Relaxed structures: P63/mmc WS2(0001) on P63/mmc LiO(0001)

2 cells of WS2(0001) on 2 of LiO(0001), with [11-20] along [2-1-10]; the film is strained by −2.1% and −2.1% in the plane and +1.7% along its normal. The learned potential PET-MAD placed the film on the substrate, for up to three pairs of terminations. DFT then relaxed up to 6 Å on each side of the interface, with the rest of the substrate held and the rest of the film rigid, and the same atoms of each slab alone.

The interface (20 Li, 20 O, 16 S and 8 W atoms), relaxed in r2SCAN+rVV10:
64
Lattice="-1.5502 2.6851 0 -4.6507 -2.6851 0 0 0 56" pbc="T T F"
Li -1.581 2.664 7.016
O -4.692 -0.923 7.591
O -3.033 1.825 7.747
Li -3.006 -1.733 8.277
Li -1.633 0.845 8.498
O -4.676 -0.909 9.118
O -3.083 1.799 9.273
Li -6.191 0.004 10.291
Li -3.114 -0.007 10.307
O -3.1 -1.79 11.411
O -1.55 0.895 11.411
Li -4.651 -0.895 12.181
Li -1.55 -0.895 12.181
O -3.1 -1.79 12.951
O -1.55 0.895 12.951
Li -3.1 0 14.071
Li 0 0 14.071
O -4.651 -0.895 15.192
O -1.55 -0.895 15.192
Li -3.1 -1.79 15.962
Li -1.55 0.895 15.962
O -4.651 -0.895 16.732
O -1.55 -0.895 16.732
Li -3.1 0 17.853
Li 0 0 17.853
O -3.1 -1.79 18.974
O -1.55 0.895 18.974
Li -4.651 -0.895 19.743
Li -1.55 -0.895 19.743
O -3.1 -1.79 20.499
O -1.553 0.893 20.502
Li -3.091 0.005 21.641
Li -0.022 -0.013 21.624
O -4.644 -0.891 22.682
O -3.123 1.776 22.803
Li -3.182 -1.837 23.444
Li -1.459 0.948 23.657
O -4.588 -0.859 24.205
O -1.593 -0.919 24.325
Li -3.13 -0.017 24.968
S -3.147 -1.81 27.112
S -1.584 0.883 27.1
W -3.136 -0.013 28.698
W -0.045 -0.019 28.693
S -3.142 -1.807 30.281
S -1.59 0.879 30.286
S -3.141 -0.015 33.401
S -0.041 -0.015 33.401
W -3.141 -1.806 34.985
W -1.591 0.879 34.985
S -3.142 -0.015 36.571
S -0.042 -0.015 36.571
S -4.684 0.872 39.713
S -1.584 0.872 39.713
W -3.134 -0.023 41.297
W -1.584 2.662 41.297
S -4.685 0.87 42.88
S -1.584 0.87 42.88
S -3.14 -0.026 45.939
S -1.589 2.66 45.939
W -4.689 0.869 47.523
W -1.588 0.869 47.523
S -3.14 -0.026 49.108
S -1.589 2.659 49.108

The strained slab of P63/mmc WS2(0001) alone (16 S and 8 W atoms), relaxed in r2SCAN+rVV10:
24
Lattice="-1.5502 2.6851 0 -4.6507 -2.6851 0 0 0 35.84" pbc="T T F"
S -3.148 -1.804 6.953
S -1.598 0.881 6.954
W -3.149 -0.015 8.537
W -0.048 -0.015 8.537
S -3.149 -1.804 10.121
S -1.598 0.881 10.121
S -3.154 -0.02 13.18
S -0.054 -0.02 13.18
W -3.154 -1.811 14.765
W -1.604 0.874 14.765
S -3.155 -0.02 16.35
S -0.054 -0.02 16.35
S -4.697 0.867 19.493
S -1.597 0.867 19.493
W -3.147 -0.028 21.076
W -1.597 2.657 21.076
S -4.697 0.865 22.66
S -1.597 0.865 22.66
S -3.152 -0.03 25.718
S -1.602 2.655 25.718
W -4.701 0.864 27.303
W -1.601 0.864 27.303
S -3.152 -0.031 28.887
S -1.602 2.654 28.887
